Relaxed structures: C2221 Y3TaO7(110) on Pnma SnSe(100)

2 cells of Y3TaO7(110) on 5 of SnSe(100), with [1-12] along [02-1]; the film is strained by +4.1% and −4.6% in the plane and +0.8% along its normal. The learned potential PET-MAD placed the film on the substrate, for up to three pairs of terminations. DFT then relaxed up to 6 Å on each side of the interface, with the rest of the substrate held and the rest of the film rigid, and the same atoms of each slab alone.

The interface (84 O, 40 Se, 40 Sn, 12 Ta and 36 Y atoms), relaxed in r2SCAN+rVV10:
212
Lattice="-8.2244 4.6081 0 -4.1122 -9.2161 0 0 0 53.76" pbc="T T F"
Sn -9.268 -5.09 6.604
Sn -5.156 -5.09 6.604
Sn -9.268 -0.482 6.604
Sn -5.156 -0.482 6.604
Sn -1.044 -0.482 6.604
Se -7.212 -6.946 6.91
Se -3.1 -6.946 6.91
Se -7.212 -2.338 6.91
Se -3.1 -2.338 6.91
Se -7.212 2.27 6.91
Se -9.27 -4.641 9.307
Se -5.158 -4.641 9.307
Se -9.27 -0.032 9.307
Se -5.158 -0.032 9.307
Se -1.045 -0.033 9.307
Sn -7.215 -7.406 9.609
Sn -11.327 -2.798 9.609
Sn -7.215 -2.798 9.609
Sn -3.103 -2.798 9.609
Sn -7.215 1.81 9.609
Sn -5.14 -6.347 12.368
Sn -9.252 -1.739 12.368
Sn -5.14 -1.739 12.368
Sn -1.028 -1.739 12.368
Sn -5.14 2.869 12.368
Se -11.309 -4.519 12.704
Se -7.196 -4.519 12.704
Se -3.084 -4.519 12.704
Se -7.196 0.089 12.704
Se -3.084 0.089 12.704
Se -5.14 -6.824 15.093
Se -9.252 -2.215 15.093
Se -5.14 -2.216 15.093
Se -1.028 -2.216 15.093
Se -5.14 2.393 15.093
Sn -11.309 -4.043 15.429
Sn -7.196 -4.043 15.429
Sn -3.084 -4.043 15.429
Sn -7.196 0.565 15.429
Sn -3.084 0.565 15.429
Sn -9.252 -5.173 18.111
Sn -5.14 -5.173 18.111
Sn -9.252 -0.565 18.111
Sn -5.14 -0.565 18.111
Sn -1.028 -0.565 18.111
Se -7.196 -7.001 18.447
Se -11.309 -2.393 18.447
Se -7.196 -2.393 18.447
Se -3.084 -2.393 18.447
Se -7.196 2.216 18.447
Se -9.252 -4.697 20.836
Se -5.14 -4.697 20.836
Se -9.252 -0.089 20.836
Se -5.14 -0.089 20.836
Se -1.028 -0.089 20.836
Sn -7.196 -7.477 21.172
Sn -11.309 -2.869 21.172
Sn -7.196 -2.869 21.172
Sn -3.084 -2.869 21.172
Sn -7.196 1.739 21.172
Sn -1.015 -1.376 23.449
Sn -9.171 -1.53 23.683
Sn -5.009 -6.106 23.75
Sn -9.331 -6.238 23.899
Sn -5.137 -1.651 23.933
Se -2.985 -4.361 24.121
Se -11.345 -4.344 24.054
Se -7.199 -4.418 24.247
Se -7.139 0.132 24.179
Se -3.085 0.238 24.158
Se -5.276 2.776 26.597
Se -5.051 -6.427 26.66
Se -9.261 -2.277 26.667
Se -5.31 -2.227 26.715
Sn -7.383 -4.216 26.942
Sn -3.264 1.085 26.905
Sn -11.442 -3.905 27.129
Sn -3.557 -4.091 27.162
Sn -8.745 0.593 27.152
Se -1.333 -1.526 28.234
O -6.924 -7.175 29.122
O -11.341 -3.113 29.213
O -8.756 -0.116 29.168
O -4.041 -4.281 29.326
O -5.178 -0.675 29.569
O -6.14 2.563 29.773
Y -4.955 -6.444 29.85
Y -9.279 -2.271 29.863
Y -3.098 -0.062 29.92
Y -6.82 0.555 30.281
Y -8.31 -6.032 30.388
Y -2.089 -3.605 30.39
Y -5.452 -2.741 30.373
Y -7.596 4.046 30.414
O -6.402 -4.96 30.906
O -5.217 -8.405 31.006
O -7.359 -1.725 30.993
O -8.536 1.965 31.097
O -9.6 -4.112 31.167
O -3.433 -1.909 31.198
O -10.352 -1.138 31.332
O -4.038 1.134 31.463
O -8.705 -5.948 32.747
O -5.335 -2.97 32.706
O -6.486 0.983 32.704
O -7.398 3.947 32.741
O -2.498 -3.633 32.799
O -4.427 -5.846 32.85
Y -4.944 -8.281 33.203
Ta -2.574 -5.542 33.219
Y -6.407 -4.968 33.17
Ta -9.752 -4.379 33.193
Ta -3.574 -2.073 33.222
Y -7.014 -1.454 33.217
Ta -4.623 1.365 33.239
Y -8.459 1.942 33.245
O -8.082 -3.446 33.595
O -10.889 -2.863 33.641
O -1.928 -1.099 33.561
O -4.742 -0.569 33.668
O -8.88 -0.401 33.731
O -6.839 -7.276 33.758
O -9.96 -4.835 35.074
O -3.792 -2.531 35.074
O -2.736 -5.422 35.205
O -4.792 1.49 35.205
O -4.957 -8.371 35.417
O -7.013 -1.459 35.417
O -6.069 -4.962 35.487
O -8.125 1.95 35.487
Y -11.159 -3.076 36.048
Y -4.991 -0.772 36.048
Y -6.777 -7.103 36.072
Y -8.833 -0.191 36.072
Y -4.117 -4.273 36.496
Y -7.501 -3.536 36.484
Y -1.333 -1.232 36.484
Y -6.173 2.639 36.496
O -8.324 -5.73 37.119
O -2.156 -3.426 37.119
O -9.247 -2.248 37.056
O -3.079 0.056 37.056
O -11.673 -4.892 37.331
O -5.505 -2.588 37.331
O -4.142 -6.496 37.46
O -6.198 0.416 37.46
O -7.366 -3.699 38.824
O -1.198 -1.395 38.824
O -4.493 -4.363 38.88
O -6.55 2.549 38.88
O -6.432 -6.614 38.97
O -8.488 0.298 38.97
Ta -4.568 -6.287 39.322
Y -8.403 -5.712 39.325
Y -2.235 -3.408 39.325
Ta -5.587 -2.82 39.334
Y -8.988 -2.121 39.33
Y -2.819 0.183 39.33
Ta -6.624 0.625 39.322
Ta -7.643 4.092 39.334
O -10.097 -4.149 39.651
O -3.929 -1.845 39.651
O -4.67 -8.219 39.771
O -2.665 -5.751 39.843
O -6.726 -1.307 39.771
O -4.721 1.161 39.843
O -5.811 -3.286 41.19
O -7.867 3.627 41.19
O -4.755 -6.176 41.321
O -6.811 0.736 41.321
O -9.032 -2.213 41.533
O -2.864 0.091 41.533
O -8.099 -5.696 41.594
O -1.93 -3.392 41.594
Y -2.607 -5.54 42.135
Y -4.663 1.372 42.135
Y -4.965 -8.479 42.216
Y -7.021 -1.567 42.216
Y -6.139 -4.985 42.609
Y -8.195 1.927 42.609
Y -9.441 -4.232 42.688
Y -3.272 -1.928 42.688
O -4.078 -4.229 43.309
O -11.261 -2.921 43.308
O -5.092 -0.617 43.308
O -6.134 2.683 43.309
O -7.506 -3.349 43.423
O -1.337 -1.045 43.423
O -6.439 -7.304 43.515
O -8.496 -0.392 43.515
O -6.379 -5.108 44.877
O -8.435 1.805 44.877
O -9.393 -4.417 44.97
O -3.225 -2.112 44.97
Ta -6.536 -7.062 45.356
Y -4.256 -4.133 45.43
Ta -8.592 -0.15 45.356
Y -6.312 2.779 45.43
Y -10.982 -2.886 45.502
Y -4.814 -0.582 45.502
O -2.249 -4.954 45.689
Ta -7.549 -3.634 45.651
Ta -1.381 -1.33 45.651
O -4.305 1.959 45.689
O -5.857 -2.601 45.825
O -7.914 4.311 45.825
O -8.649 -2.026 45.914
O -2.481 0.279 45.914
O -4.76 -6.683 46.022
O -6.816 0.229 46.022
O -7.663 -4.541 47.156
O -1.495 -2.237 47.156

The strained slab of C2221 Y3TaO7(110) alone (84 O, 12 Ta and 36 Y atoms), relaxed in r2SCAN+rVV10:
132
Lattice="-8.2244 4.6081 0 -4.1122 -9.2161 0 0 0 32" pbc="T T F"
O -6.798 -7.121 7.028
O -8.854 -0.209 7.028
O -11.307 -2.999 7.231
O -5.139 -0.694 7.232
O -4.07 -4.305 7.466
O -6.126 2.607 7.466
Y -9.283 -2.249 7.747
Y -3.115 0.055 7.747
Y -4.864 -6.389 7.87
Y -6.921 0.523 7.871
Y -8.287 -6.071 8.234
Y -2.119 -3.766 8.234
Y -11.553 -5.033 8.268
Y -5.385 -2.729 8.268
O -5.235 -8.55 8.829
O -6.521 -4.85 8.77
O -7.292 -1.639 8.829
O -8.578 2.063 8.77
O -9.556 -4.135 9.029
O -3.388 -1.831 9.029
O -10.233 -1.178 9.279
O -4.064 1.126 9.279
O -4.436 -5.884 10.536
O -6.492 1.028 10.535
O -8.702 -5.941 10.608
O -2.533 -3.637 10.608
O -5.318 -2.954 10.567
O -7.374 3.959 10.567
Y -4.959 -8.315 11.033
Y -6.404 -4.948 10.995
Ta -9.732 -4.352 11.046
Ta -3.564 -2.048 11.046
Y -7.015 -1.403 11.033
Y -8.46 1.964 10.995
Ta -2.593 -5.532 11.081
Ta -4.649 1.381 11.081
O -8.075 -3.417 11.438
O -1.907 -1.113 11.438
O -10.911 -2.858 11.495
O -4.742 -0.554 11.495
O -6.838 -7.279 11.574
O -8.894 -0.367 11.574
O -9.964 -4.825 12.903
O -3.796 -2.521 12.903
O -2.74 -5.412 13.034
O -4.796 1.5 13.034
O -4.961 -8.361 13.246
O -7.017 -1.449 13.246
O -6.072 -4.952 13.316
O -8.129 1.96 13.316
Y -6.781 -7.093 13.901
Y -11.163 -3.066 13.877
Y -4.995 -0.762 13.877
Y -8.837 -0.181 13.901
Y -4.121 -4.263 14.325
Y -7.505 -3.526 14.313
Y -1.337 -1.222 14.313
Y -6.177 2.649 14.325
O -8.328 -5.72 14.948
O -2.16 -3.416 14.948
O -9.251 -2.237 14.884
O -3.083 0.067 14.884
O -11.677 -4.881 15.16
O -5.509 -2.578 15.16
O -4.146 -6.486 15.289
O -6.202 0.427 15.289
O -4.497 -4.353 16.709
O -7.37 -3.689 16.653
O -1.201 -1.385 16.653
O -6.553 2.559 16.709
O -6.436 -6.604 16.799
O -8.492 0.308 16.799
Ta -4.572 -6.277 17.151
Y -8.407 -5.702 17.154
Y -2.239 -3.398 17.154
Ta -5.591 -2.81 17.163
Y -8.992 -2.11 17.159
Y -2.823 0.194 17.159
Ta -6.628 0.635 17.151
Ta -7.647 4.102 17.163
O -10.101 -4.139 17.48
O -3.933 -1.835 17.48
O -4.674 -8.208 17.6
O -6.73 -1.296 17.6
O -2.669 -5.74 17.672
O -4.725 1.172 17.672
O -5.815 -3.275 19.019
O -7.871 3.637 19.019
O -4.758 -6.166 19.15
O -6.815 0.746 19.15
O -8.102 -5.685 19.423
O -1.934 -3.381 19.423
O -9.036 -2.203 19.362
O -2.867 0.101 19.362
Y -4.968 -8.468 20.045
Y -2.611 -5.53 19.964
Y -7.025 -1.556 20.045
Y -4.667 1.382 19.964
Y -6.143 -4.974 20.438
Y -8.199 1.938 20.438
Y -9.445 -4.222 20.517
Y -3.276 -1.918 20.517
O -4.082 -4.219 21.137
O -11.264 -2.911 21.137
O -5.096 -0.607 21.137
O -6.138 2.693 21.137
O -6.443 -7.294 21.345
O -7.509 -3.338 21.252
O -1.341 -1.034 21.252
O -8.499 -0.382 21.345
O -6.383 -5.097 22.705
O -8.439 1.815 22.705
O -9.397 -4.406 22.799
O -3.229 -2.102 22.799
Ta -6.54 -7.052 23.185
Ta -8.596 -0.139 23.185
Y -4.26 -4.123 23.259
Y -10.986 -2.876 23.331
Y -4.818 -0.572 23.331
Y -6.316 2.789 23.259
O -2.252 -4.943 23.517
Ta -7.553 -3.624 23.48
Ta -1.385 -1.32 23.48
O -4.309 1.969 23.517
O -5.861 -2.591 23.654
O -8.653 -2.015 23.743
O -2.485 0.289 23.743
O -7.917 4.321 23.654
O -4.764 -6.673 23.851
O -6.82 0.24 23.851
O -7.667 -4.531 24.984
O -1.499 -2.227 24.984

The interface (84 O, 40 Se, 40 Sn, 12 Ta and 36 Y atoms), relaxed in r2SCAN+rVV10:
212
Lattice="-8.2244 4.6081 0 -4.1122 -9.2161 0 0 0 53.76" pbc="T T F"
Sn -9.268 -5.09 6.892
Sn -5.156 -5.09 6.892
Sn -9.268 -0.482 6.892
Sn -5.156 -0.482 6.892
Sn -1.044 -0.482 6.892
Se -7.212 -6.946 7.197
Se -3.1 -6.946 7.197
Se -7.212 -2.338 7.197
Se -3.1 -2.338 7.197
Se -7.212 2.27 7.197
Se -9.27 -4.641 9.594
Se -5.158 -4.641 9.594
Se -9.27 -0.032 9.594
Se -5.158 -0.032 9.594
Se -1.045 -0.033 9.594
Sn -7.215 -7.406 9.897
Sn -11.327 -2.798 9.897
Sn -7.215 -2.798 9.897
Sn -3.103 -2.798 9.897
Sn -7.215 1.81 9.897
Sn -5.14 -6.347 12.656
Sn -9.252 -1.739 12.656
Sn -5.14 -1.739 12.656
Sn -1.028 -1.739 12.656
Sn -5.14 2.869 12.656
Se -11.309 -4.519 12.992
Se -7.196 -4.519 12.992
Se -3.084 -4.519 12.992
Se -7.196 0.089 12.992
Se -3.084 0.089 12.992
Se -5.14 -6.824 15.381
Se -9.252 -2.215 15.381
Se -5.14 -2.216 15.381
Se -1.028 -2.216 15.381
Se -5.14 2.393 15.381
Sn -11.309 -4.043 15.716
Sn -7.196 -4.043 15.716
Sn -3.084 -4.043 15.716
Sn -7.196 0.565 15.716
Sn -3.084 0.565 15.716
Sn -9.252 -5.173 18.399
Sn -5.14 -5.173 18.399
Sn -9.252 -0.565 18.399
Sn -5.14 -0.565 18.399
Sn -1.028 -0.565 18.399
Se -7.196 -7.001 18.735
Se -11.309 -2.393 18.735
Se -7.196 -2.393 18.735
Se -3.084 -2.393 18.735
Se -7.196 2.216 18.735
Se -9.252 -4.697 21.124
Se -5.14 -4.697 21.124
Se -9.252 -0.089 21.124
Se -5.14 -0.089 21.124
Se -1.028 -0.089 21.124
Sn -7.196 -7.477 21.459
Sn -11.309 -2.869 21.459
Sn -7.196 -2.869 21.459
Sn -3.084 -2.869 21.459
Sn -7.196 1.739 21.459
Sn -9.202 -6.31 24.113
Sn -5.216 -6.303 24.102
Sn -5.148 -1.788 24.084
Sn -9.253 -1.811 24.28
Sn -1.002 -1.838 24.255
Se -11.321 -4.552 24.384
Se -3.089 -4.55 24.419
Se -7.217 -4.464 24.452
Se -3.048 0.023 24.514
Se -7.208 0.04 24.573
Se -5.09 -2.187 26.745
Se -5.14 -6.843 26.82
Se -5.103 2.401 26.844
Se -9.245 2.279 27.039
Sn -11.379 -4.157 27.098
Sn -3.182 -4.164 27.099
Se -9.353 -2.178 27.056
Sn -3.077 0.603 27.127
Sn -7.082 0.543 27.238
Sn -7.166 -3.834 27.412
O -6.887 -2.535 29.214
O -4.558 -8.362 29.551
O -5.566 -4.976 30.037
O -9.945 -4.902 30.001
O -7.556 2.185 30.028
O -2.894 -5.587 30.124
O -3.834 -2.676 30.059
O -4.9 1.381 30.176
Y -1.845 -3.521 30.49
Ta -5.675 -3.055 30.541
Y -9.243 -2.45 30.545
Ta -4.508 -6.571 30.619
Y -7.965 -5.835 30.6
O -8.313 -0.362 30.588
Y -3.255 -0.186 30.557
Ta -7.661 4.122 30.561
Ta -6.619 0.628 30.68
O -1.372 -1.296 31.005
O -5.539 -1.005 31
O -6.385 -7.33 31.117
O -7.554 -3.755 31.288
O -11.299 -3.234 31.299
O -4.489 -6.103 32.47
O -5.442 -3.07 32.529
O -6.616 0.868 32.518
O -7.502 3.821 32.481
O -2.091 -3.583 32.711
O -9.25 -2.275 32.739
O -3.221 -0.196 32.702
O -8.344 -5.891 32.823
Y -1.381 -1.414 33.333
Y -11.354 -3.098 33.441
Y -5.236 -0.869 33.376
Y -7.585 -3.721 33.476
Y -6.775 -7.279 33.684
Y -4.062 -4.258 33.79
Y -8.852 -0.333 33.834
Y -6.107 2.678 33.861
O -5.082 -8.598 34.362
O -6.001 -5.073 34.448
O -7.117 -1.643 34.43
O -8.091 1.877 34.46
O -2.654 -5.933 34.658
O -4.71 0.979 34.658
O -10.185 -4.329 34.787
O -4.017 -2.025 34.787
O -6.962 -7.125 36.151
O -3.666 -4.158 36.206
O -9.018 -0.213 36.151
O -5.722 2.755 36.206
O -7.895 -4.211 36.297
O -1.727 -1.907 36.297
Ta -9.76 -4.537 36.649
Ta -3.591 -2.233 36.649
Ta -2.572 -5.7 36.661
Y -5.924 -5.112 36.652
Y -7.396 -1.792 36.657
Y -1.228 0.512 36.657
Ta -4.629 1.212 36.661
Y -7.98 1.8 36.652
O -4.23 -6.675 36.978
O -6.286 0.237 36.978
O -9.658 -2.606 37.098
O -3.489 -0.302 37.098
O -5.494 -2.77 37.17
O -7.55 4.142 37.17
O -2.349 -5.235 38.517
O -4.405 1.677 38.517
O -9.573 -4.648 38.648
O -3.405 -2.344 38.648
O -6.24 -5.108 38.93
O -7.352 -1.7 38.86
O -1.183 0.605 38.86
O -8.296 1.804 38.93
Y -5.531 -2.967 39.514
Y -9.374 -2.386 39.49
Y -3.205 -0.082 39.49
Y -7.587 3.945 39.514
Y -4.807 -6.534 39.927
Y -8.192 -5.798 39.939
Y -2.023 -3.494 39.939
Y -6.863 0.378 39.927
O -11.286 -3.215 40.498
O -5.118 -0.911 40.498
O -3.984 -4.34 40.562
O -6.04 2.572 40.562
O -6.804 -7.483 40.774
O -8.86 -0.571 40.774
O -8.166 -3.575 40.902
O -1.998 -1.271 40.902
O -4.97 -6.378 42.262
O -7.812 -5.704 42.323
O -5.872 -3.377 42.309
O -1.644 -3.4 42.323
O -7.027 0.534 42.262
O -7.928 3.535 42.309
Ta -6.766 -7.283 42.737
Ta -8.822 -0.371 42.737
Y -3.965 -4.357 42.791
Ta -7.707 -3.772 42.761
Y -11.565 -3.357 42.791
Ta -1.538 -1.468 42.761
Y -5.396 -1.053 42.791
Y -6.021 2.555 42.791
O -10.479 -1.31 43.115
O -4.31 0.994 43.115
O -7.668 -1.849 43.218
O -1.5 0.455 43.218
O -9.607 -4.264 43.254
O -3.439 -1.96 43.254
O -6.534 -6.798 44.6
O -8.59 0.114 44.6
O -7.448 -3.87 44.77
O -1.28 -1.566 44.77
O -4.361 -4.337 45.007
O -11.557 -3.451 45.01
O -5.389 -1.146 45.01
O -6.417 2.575 45.007
Y -9.58 -4.46 45.538
Y -3.412 -2.155 45.538
Y -5.401 -8.412 45.628
Y -7.457 -1.5 45.628
Y -2.89 -5.788 46.016
Y -4.946 1.124 46.016
Y -6.308 -5.279 46.078
Y -8.364 1.633 46.078
O -9.296 -2.401 46.389
O -3.128 -0.097 46.389
O -8.319 -5.964 46.634
O -2.151 -3.66 46.634
O -4.783 -6.597 46.83
O -6.839 0.315 46.83

The strained slab of C2221 Y3TaO7(110) alone (84 O, 12 Ta and 36 Y atoms), relaxed in r2SCAN+rVV10:
132
Lattice="-8.2244 4.6081 0 -4.1122 -9.2161 0 0 0 30.72" pbc="T T F"
O -6.937 -2.41 6.577
O -4.568 -8.291 6.864
O -5.606 -4.97 7.345
O -9.929 -4.827 7.3
O -3.862 -2.579 7.335
O -7.515 2.28 7.293
O -2.901 -5.541 7.404
O -4.886 1.419 7.425
Ta -5.732 -2.994 7.788
Ta -4.513 -6.524 7.94
Y -1.938 -3.499 7.867
Y -9.195 -2.392 7.871
O -8.316 -0.248 7.855
Y -3.272 -0.15 7.935
Ta -7.644 4.2 7.856
Y -7.961 -5.792 7.966
Ta -6.619 0.716 8.009
O -1.378 -1.263 8.315
O -5.557 -0.926 8.349
O -6.39 -7.297 8.5
O -7.561 -3.721 8.618
O -11.278 -3.17 8.618
O -4.47 -6.037 9.788
O -5.457 -3.01 9.84
O -6.606 0.972 9.831
O -7.5 3.879 9.787
O -3.228 -0.164 10.049
O -2.113 -3.533 10.056
O -9.233 -2.196 10.053
O -8.351 -5.838 10.162
Y -1.362 -1.355 10.647
Y -5.257 -0.827 10.704
Y -7.567 -3.657 10.799
Y -11.351 -3.039 10.759
Y -6.78 -7.23 11.02
Y -4.091 -4.193 11.113
Y -8.877 -0.278 11.19
Y -6.113 2.745 11.201
O -5.08 -8.543 11.688
O -6.014 -5.027 11.779
O -7.13 -1.581 11.767
O -8.098 1.927 11.788
O -2.665 -5.879 11.992
O -4.722 1.033 11.992
O -10.196 -4.275 12.121
O -4.028 -1.971 12.121
O -6.973 -7.072 13.486
O -3.677 -4.104 13.541
O -9.029 -0.159 13.486
O -5.733 2.808 13.541
O -7.906 -4.157 13.632
O -1.738 -1.853 13.632
Ta -2.584 -5.646 13.996
Y -5.935 -5.059 13.987
Ta -9.771 -4.483 13.984
Ta -3.602 -2.179 13.984
Y -7.407 -1.738 13.992
Y -1.239 0.566 13.992
Ta -4.64 1.266 13.996
Y -7.991 1.854 13.987
O -4.241 -6.622 14.312
O -6.297 0.29 14.312
O -9.668 -2.552 14.433
O -3.5 -0.248 14.433
O -5.505 -2.716 14.505
O -7.561 4.196 14.505
O -2.36 -5.181 15.852
O -4.416 1.731 15.852
O -9.584 -4.594 15.983
O -3.416 -2.29 15.983
O -7.363 -1.646 16.194
O -1.194 0.658 16.194
O -6.251 -5.055 16.264
O -8.307 1.858 16.264
Y -5.542 -2.913 16.849
Y -9.385 -2.332 16.825
Y -3.216 -0.028 16.825
Y -7.598 3.999 16.849
Y -4.818 -6.481 17.262
Y -8.203 -5.744 17.274
Y -2.034 -3.44 17.274
Y -6.874 0.431 17.262
O -11.297 -3.161 17.833
O -5.129 -0.857 17.833
O -3.995 -4.287 17.897
O -6.051 2.626 17.897
O -6.815 -7.429 18.108
O -8.871 -0.517 18.108
O -8.177 -3.521 18.237
O -2.009 -1.217 18.237
O -4.981 -6.324 19.597
O -5.883 -3.323 19.643
O -7.037 0.588 19.597
O -7.939 3.589 19.643
O -7.823 -5.651 19.657
O -1.655 -3.347 19.657
Ta -6.777 -7.229 20.072
Y -3.976 -4.303 20.126
Ta -7.718 -3.718 20.096
Y -11.576 -3.303 20.126
Ta -1.549 -1.414 20.096
Y -5.407 -0.999 20.126
Ta -8.833 -0.317 20.072
Y -6.032 2.609 20.126
O -10.49 -1.256 20.45
O -4.321 1.048 20.45
O -9.618 -4.21 20.589
O -3.45 -1.906 20.589
O -7.679 -1.796 20.553
O -1.511 0.509 20.553
O -6.545 -6.745 21.935
O -8.601 0.168 21.935
O -7.459 -3.816 22.105
O -1.291 -1.512 22.105
O -4.372 -4.284 22.342
O -11.568 -3.397 22.344
O -5.4 -1.093 22.344
O -6.428 2.628 22.342
Y -9.591 -4.406 22.873
Y -3.423 -2.102 22.873
Y -5.412 -8.359 22.963
Y -7.468 -1.446 22.963
Y -2.901 -5.734 23.35
Y -6.319 -5.225 23.413
Y -4.957 1.178 23.35
Y -8.375 1.687 23.413
O -9.307 -2.347 23.724
O -3.139 -0.043 23.724
O -8.331 -5.911 23.968
O -2.162 -3.606 23.968
O -4.794 -6.543 24.164
O -6.85 0.369 24.164
